Computed properties of LaZrBiO6 (P312)

LaZrBiO6 was modelled from LaZrSbO6 (P312; itself a constructed crystal) by replacing Sb by Bi.

r2SCAN: meta-GGA DFT (our DFT code), gave the structure
HSE06: hybrid DFT (VASP), at the r2SCAN geometry
PBEsol: plane-wave DFT (our DFT code), relaxed for itself
MACE-MPA-0: machine-learned potential, relaxed for itself

Computing times, on virtual CPUs of a shared AMD EPYC server
Method | k-points | One run
r2SCAN (our DFT code) | 5×5×5 | 31 s on 1 CPU
PBEsol (our DFT code) | 5×5×5 | 21 s on 1 CPU
r2SCAN+D3(BJ)-ATM (our DFT code) | 5×5×5 | 51 s on 1 CPU
HLE17 (VASP) | 5×5×5 | not given
DD-RSH-CAM (VASP) | 3×3×3 | not given
HSE06 (VASP) | 3×3×3 | not given
HSE06+BSE (VASP) | 5×5×5 | not given
MACE-MPA-0 | n/a | under 1 s on 1 CPU
One run is the wall time to compute the 9-atom cell from scratch, at fixed geometry with those k-points, plus any analysis of its bands, orbitals and charges, which differs between methods. One run of DD-RSH-CAM (VASP) leaves out the run for its permittivity. The time of a method with +BSE in its name includes its semilocal bands and screening, but not the run whose gap it borrows.

Spin-orbit coupling is left out of the properties listed below, though the crystal holds Bi.

The crystal is trigonal, P312 (No. 149), with a = 5.546 Å, c = 5.151 Å. Its sites are O 6l (0.3633, 0.0006, 0.278); Zr 1d (1/3, 2/3, 1/2); Bi 1f (2/3, 1/3, 1/2); La 1a (0, 0, 0). La has 6 O at 2.47 Å; Zr has 6 O at 2.11 Å; Bi has 6 O at 2.11 Å.

At 0 K, r2SCAN finds no imaginary vibration at the zone centre.

Property | r2SCAN | HSE06 | PBEsol | MACE-MPA-0
Band gap (eV) | 2.41 | 3.43 | 1.89 | n/a
Formation energy (eV/atom) | −2.617 | n/a | −2.453 | −2.563
Volume per atom (Å³) | 15.25 | n/a | 15.06 | 15.69
Mean static permittivity | 20.0 | n/a | 21.3 | n/a
Bulk modulus (GPa) | n/a | n/a | 122 | 115
Harmonic-mean electron mass (m_e) | 0.629 | n/a | 0.583 | n/a
Mean electronic permittivity | 4.44 | n/a | 4.97 | n/a
Shear modulus (GPa) | n/a | n/a | 47 | 44

In r2SCAN the gap is indirect; the valence edge is mainly O p; the conduction edge is mainly O p and Bi s. HLE17 in the program VASP disagrees on the harmonic-mean electron mass, giving 1.170 m_e. The hybrid DD-RSH-CAM in the program VASP disagrees on the band gap, giving 4.61 eV.